Relaxed structures: P212121 BaSiO3(001) on C2/m Ga2O3(100)

2 cells of BaSiO3(001) on 3 of Ga2O3(100), with [010] along [001]; the film is strained by +4.1% and −0.2% in the plane and −1.4% along its normal. The learned potential PET-MAD placed the film on the substrate, for up to three pairs of terminations. DFT then relaxed up to 6 Å on each side of the interface, with the rest of the substrate held and the rest of the film rigid, and the same atoms of each slab alone.

The strained slab of P212121 BaSiO3(001) alone (12 Ba, 36 O and 12 Si atoms), relaxed in r2SCAN+rVV10:
60
Lattice="0 5.807 0 -9.119 0 0 0 0 30.24" pbc="T T F"
O -6.855 2.072 7.057
O -2.294 2.071 7.057
Ba -4.656 3.628 7.357
Ba -0.097 3.628 7.358
O -6.876 5.125 7.758
O -2.318 5.125 7.759
Si -7.168 0.874 8.06
Si -2.608 0.874 8.06
O -8.804 0.95 8.432
O -4.244 0.952 8.432
O -6.526 1.215 9.579
O -1.967 1.215 9.579
Si -4.908 1.402 9.887
Si -0.348 1.401 9.887
O -4.628 2.98 10.11
O -0.068 2.98 10.109
Ba -6.952 4.452 10.732
Ba -2.392 4.452 10.732
O -9.108 0.369 11.063
O -4.548 0.368 11.062
O -6.794 3.262 13.055
O -2.234 3.262 13.055
Ba -8.991 1.537 13.376
Ba -4.431 1.537 13.376
O -6.759 0.087 13.922
O -2.2 0.087 13.922
Si -6.476 4.334 14.208
Si -1.917 4.334 14.208
O -4.861 4.186 14.572
O -0.301 4.186 14.572
O -7.141 3.888 15.668
O -2.581 3.888 15.668
Si -8.756 3.743 16.032
Si -4.197 3.743 16.032
O -9.041 2.183 16.323
O -4.481 2.183 16.323
Ba -6.712 0.732 16.866
Ba -2.153 0.732 16.866
O -9.071 4.818 17.183
O -4.512 4.818 17.183
O -6.82 1.898 19.175
O -2.26 1.898 19.175
Ba -4.672 3.635 19.513
Ba -0.112 3.635 19.513
O -6.905 5.102 20.129
O -2.345 5.102 20.129
Si -7.183 0.874 20.355
Si -2.623 0.874 20.355
O -8.8 1.065 20.659
O -4.241 1.065 20.659
O -6.52 1.323 21.809
O -1.961 1.323 21.809
Si -4.885 1.397 22.182
Si -0.325 1.397 22.182
O -4.595 2.951 22.49
O -0.036 2.951 22.49
Ba -6.945 4.459 22.902
Ba -2.386 4.459 22.902
O -4.57 0.191 23.174
O -0.011 0.191 23.174
